Relaxed structures from a DFT study of O2 adsorbed on Ru(0001), with a full layer of H in fcc hollows

They can include metastable forms and reference structures, such as a clean host or a free molecule. Learned potentials proposed many of the starting structures, and made any amorphous part.

A slab (H16O2Ru64), relaxed in r2SCAN+rVV10 with the first 32 atoms held:
82
Lattice="10.788 0 0 -5.394 9.3427 0 0 0 24" pbc="T T F"
Ru 0 1.557 5
Ru 2.697 1.557 5
Ru 5.394 1.557 5
Ru 8.091 1.557 5
Ru -1.349 3.893 5
Ru 1.349 3.893 5
Ru 4.045 3.893 5
Ru 6.743 3.893 5
Ru -2.697 6.229 5
Ru 0 6.229 5
Ru 2.697 6.229 5
Ru 5.394 6.229 5
Ru -4.045 8.564 5
Ru -1.349 8.564 5
Ru 1.349 8.564 5
Ru 4.045 8.564 5
Ru 1.349 0.779 7.126
Ru 4.045 0.779 7.126
Ru 6.743 0.779 7.126
Ru 9.44 0.779 7.126
Ru 0 3.114 7.126
Ru 2.697 3.114 7.126
Ru 5.394 3.114 7.126
Ru 8.091 3.114 7.126
Ru -1.349 5.45 7.126
Ru 1.349 5.45 7.126
Ru 4.045 5.45 7.126
Ru 6.743 5.45 7.126
Ru -2.697 7.786 7.126
Ru 0 7.786 7.126
Ru 2.697 7.786 7.126
Ru 5.394 7.786 7.126
Ru 0.003 1.553 9.231
Ru 2.703 1.551 9.227
Ru 5.392 1.558 9.24
Ru 8.095 1.555 9.219
Ru -1.348 3.89 9.23
Ru 1.354 3.889 9.226
Ru 4.054 3.891 9.227
Ru -2.693 6.226 9.223
Ru 0.003 6.23 9.23
Ru 2.702 6.229 9.232
Ru 5.398 6.218 9.235
Ru -4.034 8.566 9.232
Ru 1.352 8.562 9.217
Ru 6.739 3.896 9.255
Ru -1.352 8.567 9.253
Ru 4.045 8.565 9.256
Ru 1.355 0.785 11.339
Ru 4.048 0.791 11.343
Ru 6.75 0.773 11.324
Ru 9.43 0.788 11.342
Ru 0.004 3.111 11.329
Ru 2.706 3.11 11.335
Ru 5.383 3.109 11.343
Ru 8.102 3.103 11.334
Ru -1.317 5.431 11.324
Ru 1.354 5.449 11.331
Ru 4.04 5.438 11.333
Ru 0.017 7.782 11.333
Ru 2.685 7.787 11.341
Ru 5.393 7.786 11.316
Ru 6.765 5.506 11.378
Ru -2.734 7.736 11.371
H -2.637 4.599 12.344
H -1.258 6.991 12.34
H 3.93 6.951 12.341
H -0.003 0.141 12.352
H -1.342 2.337 12.381
H 1.362 2.331 12.365
H 4.046 2.337 12.392
H 6.75 2.346 12.365
H 0.013 4.663 12.373
H 2.702 4.659 12.368
H 5.397 4.689 12.357
H 1.352 6.999 12.382
H -2.719 9.338 12.363
H -0.004 9.331 12.367
H 2.718 9.332 12.386
O -3.528 6.72 13.068
O 6.013 7.386 13.533
H -4.408 8.204 13.912

A slab (H16O2Ru64, net moment 1.9 μB), relaxed in r2SCAN+rVV10 with the first 32 atoms held:
82
Lattice="10.788 0 0 -5.394 9.3427 0 0 0 24" pbc="T T F"
Ru 0 1.56 5
Ru 2.7 1.56 5
Ru 5.39 1.56 5
Ru 8.09 1.56 5
Ru -1.35 3.89 5
Ru 1.35 3.89 5
Ru 4.04 3.89 5
Ru 6.74 3.89 5
Ru -2.7 6.23 5
Ru 0 6.23 5
Ru 2.7 6.23 5
Ru 5.39 6.23 5
Ru -4.04 8.56 5
Ru -1.35 8.56 5
Ru 1.35 8.56 5
Ru 4.04 8.56 5
Ru 1.35 0.78 7.13
Ru 4.04 0.78 7.13
Ru 6.74 0.78 7.13
Ru 9.44 0.78 7.13
Ru 0 3.11 7.13
Ru 2.7 3.11 7.13
Ru 5.39 3.11 7.13
Ru 8.09 3.11 7.13
Ru -1.35 5.45 7.13
Ru 1.35 5.45 7.13
Ru 4.04 5.45 7.13
Ru 6.74 5.45 7.13
Ru -2.7 7.79 7.13
Ru 0 7.79 7.13
Ru 2.7 7.79 7.13
Ru 5.39 7.79 7.13
Ru 0.004 1.554 9.236
Ru 2.7 1.554 9.238
Ru 5.397 1.554 9.237
Ru 8.095 1.554 9.236
Ru -1.344 3.89 9.235
Ru 1.353 3.89 9.235
Ru 4.049 3.89 9.236
Ru 6.746 3.89 9.235
Ru -2.694 6.226 9.234
Ru 0.004 6.226 9.234
Ru 2.701 6.227 9.235
Ru 5.397 6.227 9.234
Ru -4.043 8.562 9.236
Ru -1.345 8.562 9.236
Ru 1.353 8.562 9.235
Ru 4.05 8.563 9.238
Ru 1.355 0.775 11.342
Ru 4.052 0.775 11.342
Ru 6.749 0.775 11.341
Ru 9.446 0.776 11.342
Ru 0.006 3.111 11.34
Ru 2.703 3.111 11.341
Ru 5.4 3.11 11.34
Ru 8.098 3.111 11.34
Ru -1.343 5.445 11.337
Ru 1.355 5.446 11.339
Ru 4.051 5.446 11.34
Ru 6.749 5.446 11.339
Ru -2.691 7.782 11.34
Ru 0.007 7.782 11.339
Ru 2.703 7.782 11.341
Ru 5.401 7.782 11.341
H -1.339 2.333 12.377
H 1.357 2.331 12.377
H 4.054 2.33 12.377
H 6.753 2.33 12.377
H -2.691 4.665 12.375
H 0.013 4.664 12.37
H 2.705 4.668 12.377
H 5.403 4.667 12.376
H -4.035 7.001 12.377
H -1.342 7.008 12.367
H 1.356 7 12.375
H 4.054 7.002 12.376
H -5.386 9.336 12.377
H -2.689 9.336 12.377
H 0.01 9.336 12.378
H 2.706 9.337 12.377
O -0.952 5.677 14.897
O 0.012 6.395 15.006

A slab (H16O2Ru64), relaxed in rev-vdW-DF2 with the first 32 atoms held:
82
Lattice="10.8452 0 0 -5.4226 9.3922 0 0 0 24.1272" pbc="T T F"
Ru 0 1.565 5.027
Ru 2.711 1.565 5.027
Ru 5.423 1.565 5.027
Ru 8.134 1.565 5.027
Ru -1.356 3.914 5.027
Ru 1.356 3.914 5.027
Ru 4.066 3.914 5.027
Ru 6.779 3.914 5.027
Ru -2.711 6.262 5.027
Ru 0 6.262 5.027
Ru 2.711 6.262 5.027
Ru 5.423 6.262 5.027
Ru -4.066 8.609 5.027
Ru -1.356 8.609 5.027
Ru 1.356 8.609 5.027
Ru 4.066 8.609 5.027
Ru 1.356 0.783 7.164
Ru 4.066 0.783 7.164
Ru 6.779 0.783 7.164
Ru 9.49 0.783 7.164
Ru 0 3.131 7.164
Ru 2.711 3.131 7.164
Ru 5.423 3.131 7.164
Ru 8.134 3.131 7.164
Ru -1.356 5.479 7.164
Ru 1.356 5.479 7.164
Ru 4.066 5.479 7.164
Ru 6.779 5.479 7.164
Ru -2.711 7.827 7.164
Ru 0 7.827 7.164
Ru 2.711 7.827 7.164
Ru 5.423 7.827 7.164
Ru 0.007 1.563 9.278
Ru 2.713 1.568 9.285
Ru 5.428 1.567 9.275
Ru 8.137 1.566 9.276
Ru -1.352 3.915 9.29
Ru 1.361 3.912 9.283
Ru 4.076 3.911 9.282
Ru 6.778 3.912 9.27
Ru -2.707 6.265 9.28
Ru 0.004 6.256 9.279
Ru 2.715 6.256 9.28
Ru 5.426 6.263 9.268
Ru -4.059 8.61 9.291
Ru -1.357 8.604 9.274
Ru 1.354 8.608 9.274
Ru 4.074 8.605 9.276
Ru 1.306 0.828 11.429
Ru 6.796 0.779 11.382
Ru 9.458 0.763 11.382
Ru 0.035 3.076 11.437
Ru 2.692 3.143 11.441
Ru 5.467 3.15 11.382
Ru 8.124 3.133 11.387
Ru -1.351 5.481 11.391
Ru 1.354 5.5 11.387
Ru 4.077 5.494 11.392
Ru 6.775 5.478 11.383
Ru -2.708 7.792 11.389
Ru 0.009 7.809 11.386
Ru 2.713 7.819 11.39
Ru 5.421 7.813 11.392
Ru 4.076 0.772 11.483
H 4.174 2.329 12.371
H 6.778 2.337 12.445
H 9.428 2.342 12.408
H -2.698 4.689 12.433
H 0.005 4.689 12.418
H 5.41 4.683 12.447
H 2.739 4.837 12.408
H 1.355 7.047 12.444
H 4.073 7.04 12.444
H -4.06 7.05 12.443
H 5.37 9.343 12.416
H -2.727 9.39 12.385
H 0.005 9.386 12.416
H 2.71 9.384 12.444
H -1.345 7.05 12.451
H 3.996 0.83 13.092
O 0.946 2.112 13.107
O 2.142 2.813 13.365

A slab (H16O2Ru64), relaxed in vdW-DF2 with the first 32 atoms held:
82
Lattice="11.1785 0 0 -5.5893 9.6809 0 0 0 24.8688" pbc="T T F"
Ru 0 1.613 5.181
Ru 2.795 1.613 5.181
Ru 5.589 1.613 5.181
Ru 8.384 1.613 5.181
Ru -1.398 4.034 5.181
Ru 1.398 4.034 5.181
Ru 4.191 4.034 5.181
Ru 6.987 4.034 5.181
Ru -2.795 6.455 5.181
Ru 0 6.455 5.181
Ru 2.795 6.455 5.181
Ru 5.589 6.455 5.181
Ru -4.191 8.874 5.181
Ru -1.398 8.874 5.181
Ru 1.398 8.874 5.181
Ru 4.191 8.874 5.181
Ru 1.398 0.807 7.384
Ru 4.191 0.807 7.384
Ru 6.987 0.807 7.384
Ru 9.782 0.807 7.384
Ru 0 3.227 7.384
Ru 2.795 3.227 7.384
Ru 5.589 3.227 7.384
Ru 8.384 3.227 7.384
Ru -1.398 5.647 7.384
Ru 1.398 5.647 7.384
Ru 4.191 5.647 7.384
Ru 6.987 5.647 7.384
Ru -2.795 8.068 7.384
Ru 0 8.068 7.384
Ru 2.795 8.068 7.384
Ru 5.589 8.068 7.384
Ru 5.592 6.457 9.549
Ru 0.008 1.611 9.562
Ru 2.8 1.615 9.571
Ru 5.591 1.613 9.561
Ru 8.388 1.613 9.561
Ru -1.393 4.035 9.574
Ru 1.404 4.031 9.567
Ru 4.202 4.031 9.567
Ru 6.986 4.032 9.552
Ru 0.005 6.448 9.565
Ru 2.798 6.447 9.566
Ru -2.79 6.458 9.563
Ru -4.183 8.875 9.579
Ru -1.399 8.871 9.559
Ru 1.395 8.873 9.558
Ru 4.199 8.87 9.561
Ru 7.009 0.807 11.728
Ru 9.743 0.785 11.728
Ru 5.649 3.249 11.729
Ru 8.365 3.229 11.735
Ru 6.98 5.647 11.731
Ru -1.393 5.655 11.74
Ru 1.391 5.675 11.735
Ru 4.209 5.668 11.741
Ru -2.786 8.023 11.737
Ru 0.007 8.041 11.734
Ru 5.584 8.048 11.741
Ru 2.797 8.058 11.741
Ru 1.337 0.861 11.782
Ru 0.035 3.166 11.794
Ru 2.763 3.24 11.801
Ru 4.203 0.79 11.875
H 4.294 2.426 12.665
H 9.716 2.43 12.726
H -0.01 4.829 12.739
H 2.829 4.982 12.718
H 5.541 9.626 12.736
H -2.831 9.67 12.69
H 0.013 9.67 12.734
H 6.989 2.409 12.781
H -2.785 4.837 12.755
H 5.578 4.832 12.775
H -4.188 7.266 12.768
H -1.385 7.263 12.786
H 1.395 7.266 12.775
H 4.192 7.259 12.778
H 2.791 9.671 12.774
H 4.134 0.844 13.491
O 0.968 2.179 13.503
O 2.197 2.907 13.763

A slab (H16O2Ru64), relaxed in RPBE with the first 32 atoms held:
82
Lattice="10.939 0 0 -5.4695 9.4735 0 0 0 24.336" pbc="T T F"
Ru 0 1.579 5.07
Ru 2.735 1.579 5.07
Ru 5.47 1.579 5.07
Ru 8.204 1.579 5.07
Ru -1.368 3.947 5.07
Ru 1.368 3.947 5.07
Ru 4.102 3.947 5.07
Ru 6.837 3.947 5.07
Ru -2.735 6.316 5.07
Ru 0 6.316 5.07
Ru 2.735 6.316 5.07
Ru 5.469 6.316 5.07
Ru -4.102 8.684 5.07
Ru -1.368 8.684 5.07
Ru 1.368 8.684 5.07
Ru 4.102 8.684 5.07
Ru 1.368 0.79 7.226
Ru 4.102 0.79 7.226
Ru 6.837 0.79 7.226
Ru 9.572 0.79 7.226
Ru 0 3.158 7.226
Ru 2.735 3.158 7.226
Ru 5.469 3.158 7.226
Ru 8.204 3.158 7.226
Ru -1.368 5.526 7.226
Ru 1.368 5.526 7.226
Ru 4.102 5.526 7.226
Ru 6.837 5.526 7.226
Ru -2.735 7.895 7.226
Ru 0 7.895 7.226
Ru 2.735 7.895 7.226
Ru 5.47 7.895 7.226
Ru 6.835 3.945 9.35
Ru 5.472 6.318 9.346
Ru 0.008 1.577 9.358
Ru 2.735 1.583 9.362
Ru 5.474 1.581 9.351
Ru 8.206 1.579 9.355
Ru -1.364 3.948 9.368
Ru 1.374 3.945 9.362
Ru 4.11 3.944 9.361
Ru -2.731 6.32 9.358
Ru 0.004 6.311 9.358
Ru 2.738 6.311 9.358
Ru -4.095 8.686 9.371
Ru -1.369 8.679 9.351
Ru 1.365 8.683 9.352
Ru 4.109 8.68 9.354
Ru 1.314 0.838 11.529
Ru 6.856 0.787 11.479
Ru 9.538 0.77 11.477
Ru 0.034 3.101 11.537
Ru 5.515 3.177 11.479
Ru 8.19 3.16 11.484
Ru -1.366 5.532 11.489
Ru 4.114 5.545 11.488
Ru 6.833 5.526 11.481
Ru 1.363 5.551 11.482
Ru -2.731 7.857 11.486
Ru 0.009 7.874 11.483
Ru 2.736 7.887 11.489
Ru 5.466 7.88 11.489
Ru 4.112 0.777 11.588
Ru 2.713 3.171 11.555
H 2.728 0.004 12.466
H 4.201 2.341 12.457
H 6.838 2.359 12.526
H 9.512 2.367 12.485
H -2.725 4.731 12.513
H -0.002 4.732 12.492
H 5.459 4.727 12.525
H 2.762 4.863 12.48
H -4.097 7.11 12.523
H -1.356 7.107 12.531
H 1.366 7.11 12.525
H 4.105 7.102 12.526
H 5.423 9.427 12.494
H -0.006 9.472 12.5
H 2.731 9.464 12.523
H 4.044 0.827 13.191
O 0.955 2.14 13.237
O 2.15 2.841 13.494

A slab (H16O2Ru64), relaxed in rev-vdW-DF2 with the first 32 atoms held:
82
Lattice="10.8452 0 0 -5.4226 9.3922 0 0 0 24.1272" pbc="T T F"
Ru 0 1.565 5.027
Ru 2.711 1.565 5.027
Ru 5.423 1.565 5.027
Ru 8.134 1.565 5.027
Ru -1.356 3.914 5.027
Ru 1.356 3.914 5.027
Ru 4.066 3.914 5.027
Ru 6.779 3.914 5.027
Ru -2.711 6.262 5.027
Ru 0 6.262 5.027
Ru 2.711 6.262 5.027
Ru 5.423 6.262 5.027
Ru -4.066 8.609 5.027
Ru -1.356 8.609 5.027
Ru 1.356 8.609 5.027
Ru 4.066 8.609 5.027
Ru 1.356 0.783 7.164
Ru 4.066 0.783 7.164
Ru 6.779 0.783 7.164
Ru 9.49 0.783 7.164
Ru 0 3.131 7.164
Ru 2.711 3.131 7.164
Ru 5.423 3.131 7.164
Ru 8.134 3.131 7.164
Ru -1.356 5.479 7.164
Ru 1.356 5.479 7.164
Ru 4.066 5.479 7.164
Ru 6.779 5.479 7.164
Ru -2.711 7.827 7.164
Ru 0 7.827 7.164
Ru 2.711 7.827 7.164
Ru 5.423 7.827 7.164
Ru -2.697 6.253 9.244
Ru 0.005 1.56 9.281
Ru 2.716 1.565 9.277
Ru 5.428 1.562 9.293
Ru 8.13 1.556 9.26
Ru -1.358 3.927 9.3
Ru 1.356 3.914 9.285
Ru 4.07 3.91 9.276
Ru 6.777 3.916 9.286
Ru -0.013 6.257 9.301
Ru 2.718 6.26 9.282
Ru 5.422 6.262 9.307
Ru -4.068 8.61 9.307
Ru -1.358 8.61 9.286
Ru 1.361 8.618 9.26
Ru 4.066 8.611 9.269
Ru 1.362 0.791 11.405
Ru 4.058 0.763 11.394
Ru 6.785 0.779 11.387
Ru 9.506 0.764 11.394
Ru 0.02 3.137 11.383
Ru 2.722 3.125 11.4
Ru 5.435 3.15 11.394
Ru 8.127 3.107 11.408
Ru 1.36 5.459 11.383
Ru 4.062 5.47 11.404
Ru 6.767 5.467 11.375
Ru -2.708 7.845 11.375
Ru 0.018 7.846 11.407
Ru 2.735 7.823 11.394
Ru 5.427 7.824 11.432
Ru -1.393 5.5 11.588
H 4.071 2.346 12.425
H 9.426 2.275 12.412
H 1.392 2.356 12.441
H 2.723 4.662 12.442
H 1.387 7.138 12.413
H -0.029 0.417 12.51
H 6.796 2.37 12.46
H 0.039 4.67 12.453
H 5.42 4.729 12.464
H 3.696 6.863 12.508
H -2.742 9.379 12.466
H -0.009 9.366 12.461
H 2.785 9.351 12.458
H -2.089 4.168 12.63
H -0.581 6.761 12.627
O -2.871 6.356 12.705
O 5.583 7.736 13.404
H 6.4 7.273 13.68

A slab (H16O2Ru64), relaxed in vdW-DF2 with the first 32 atoms held:
82
Lattice="11.1785 0 0 -5.5893 9.6809 0 0 0 24.8688" pbc="T T F"
Ru 0 1.613 5.181
Ru 2.795 1.613 5.181
Ru 5.589 1.613 5.181
Ru 8.384 1.613 5.181
Ru -1.398 4.034 5.181
Ru 1.398 4.034 5.181
Ru 4.191 4.034 5.181
Ru 6.987 4.034 5.181
Ru -2.795 6.455 5.181
Ru 0 6.455 5.181
Ru 2.795 6.455 5.181
Ru 5.589 6.455 5.181
Ru -4.191 8.874 5.181
Ru -1.398 8.874 5.181
Ru 1.398 8.874 5.181
Ru 4.191 8.874 5.181
Ru 1.398 0.807 7.384
Ru 4.191 0.807 7.384
Ru 6.987 0.807 7.384
Ru 9.782 0.807 7.384
Ru 0 3.227 7.384
Ru 2.795 3.227 7.384
Ru 5.589 3.227 7.384
Ru 8.384 3.227 7.384
Ru -1.398 5.647 7.384
Ru 1.398 5.647 7.384
Ru 4.191 5.647 7.384
Ru 6.987 5.647 7.384
Ru -2.795 8.068 7.384
Ru 0 8.068 7.384
Ru 2.795 8.068 7.384
Ru 5.589 8.068 7.384
Ru 8.385 1.587 9.525
Ru -2.789 6.449 9.53
Ru 1.42 8.889 9.523
Ru 0 1.609 9.569
Ru 2.803 1.606 9.558
Ru 5.602 1.606 9.572
Ru -1.398 4.03 9.592
Ru 1.401 4.032 9.574
Ru 4.203 4.03 9.562
Ru 6.99 4.036 9.598
Ru 0.004 6.456 9.59
Ru 2.799 6.457 9.569
Ru 5.597 6.463 9.606
Ru -4.196 8.865 9.609
Ru -1.394 8.875 9.585
Ru 4.189 8.878 9.565
Ru 4.179 0.802 11.743
Ru 7.01 0.794 11.726
Ru 9.782 0.803 11.741
Ru 0.007 3.249 11.741
Ru 2.798 3.219 11.745
Ru 5.585 3.249 11.749
Ru 1.377 5.626 11.738
Ru -2.773 8.13 11.736
Ru 2.811 8.063 11.746
Ru 1.43 0.8 11.76
Ru 8.38 3.227 11.825
Ru -1.336 5.614 11.752
Ru 4.209 5.635 11.76
Ru 6.933 5.608 11.754
Ru -0.003 8.073 11.818
Ru 5.571 8.081 11.798
H 2.804 4.81 12.749
H 1.382 7.332 12.741
H 0.031 9.661 12.749
H 2.772 0.035 12.84
H 0.002 0.26 12.767
H 1.413 2.418 12.761
H 4.199 2.416 12.761
H 7.018 2.408 12.751
H 9.728 2.401 12.753
H 0.049 4.812 12.834
H 5.53 4.816 12.841
H 3.792 7.048 12.835
H 2.833 9.659 12.79
O -2.789 6.458 12.874
H 8.396 3.827 13.334
H -0.497 7.758 13.333
O 5.851 7.697 13.779
H -4.758 8.353 14.219

A slab (H16O2Ru64), relaxed in RPBE with the first 32 atoms held:
82
Lattice="10.939 0 0 -5.4695 9.4735 0 0 0 24.336" pbc="T T F"
Ru 0 1.579 5.07
Ru 2.735 1.579 5.07
Ru 5.47 1.579 5.07
Ru 8.204 1.579 5.07
Ru -1.368 3.947 5.07
Ru 1.368 3.947 5.07
Ru 4.102 3.947 5.07
Ru 6.837 3.947 5.07
Ru -2.735 6.316 5.07
Ru 0 6.316 5.07
Ru 2.735 6.316 5.07
Ru 5.469 6.316 5.07
Ru -4.102 8.684 5.07
Ru -1.368 8.684 5.07
Ru 1.368 8.684 5.07
Ru 4.102 8.684 5.07
Ru 1.368 0.79 7.226
Ru 4.102 0.79 7.226
Ru 6.837 0.79 7.226
Ru 9.572 0.79 7.226
Ru 0 3.158 7.226
Ru 2.735 3.158 7.226
Ru 5.469 3.158 7.226
Ru 8.204 3.158 7.226
Ru -1.368 5.526 7.226
Ru 1.368 5.526 7.226
Ru 4.102 5.526 7.226
Ru 6.837 5.526 7.226
Ru -2.735 7.895 7.226
Ru 0 7.895 7.226
Ru 2.735 7.895 7.226
Ru 5.47 7.895 7.226
Ru 8.207 1.577 9.345
Ru 1.37 8.682 9.344
Ru 0.003 1.576 9.356
Ru 2.741 1.574 9.354
Ru 5.467 1.58 9.364
Ru -1.367 3.945 9.356
Ru 1.372 3.944 9.353
Ru 4.109 3.945 9.354
Ru 6.834 3.952 9.383
Ru -2.732 6.314 9.352
Ru 0.003 6.317 9.356
Ru 2.739 6.315 9.357
Ru 5.475 6.306 9.361
Ru -4.091 8.685 9.359
Ru -1.372 8.685 9.381
Ru 4.105 8.683 9.385
Ru 1.371 0.795 11.489
Ru 4.104 0.803 11.499
Ru 6.841 0.786 11.481
Ru 9.562 0.8 11.496
Ru 8.214 3.147 11.49
Ru 0.002 3.154 11.487
Ru 2.741 3.155 11.492
Ru 5.457 3.151 11.499
Ru -1.335 5.507 11.477
Ru 1.373 5.527 11.488
Ru 4.097 5.519 11.486
Ru 6.857 5.585 11.54
Ru -2.78 7.846 11.537
Ru 0.016 7.891 11.489
Ru 2.72 7.896 11.495
Ru 5.456 7.903 11.468
H -0.003 0.101 12.498
H -1.361 2.371 12.53
H 1.375 2.367 12.513
H 4.098 2.371 12.541
H 6.842 2.379 12.513
H -2.677 4.664 12.49
H 0.013 4.729 12.52
H 2.736 4.728 12.514
H 5.471 4.747 12.501
H -1.281 7.093 12.486
H 1.369 7.097 12.531
H 4.013 7.065 12.491
H -2.749 9.472 12.506
H -0.005 9.464 12.515
H 2.746 9.467 12.528
O -3.552 6.792 13.259
O 6.149 7.43 13.867
H -4.386 8.23 14.263
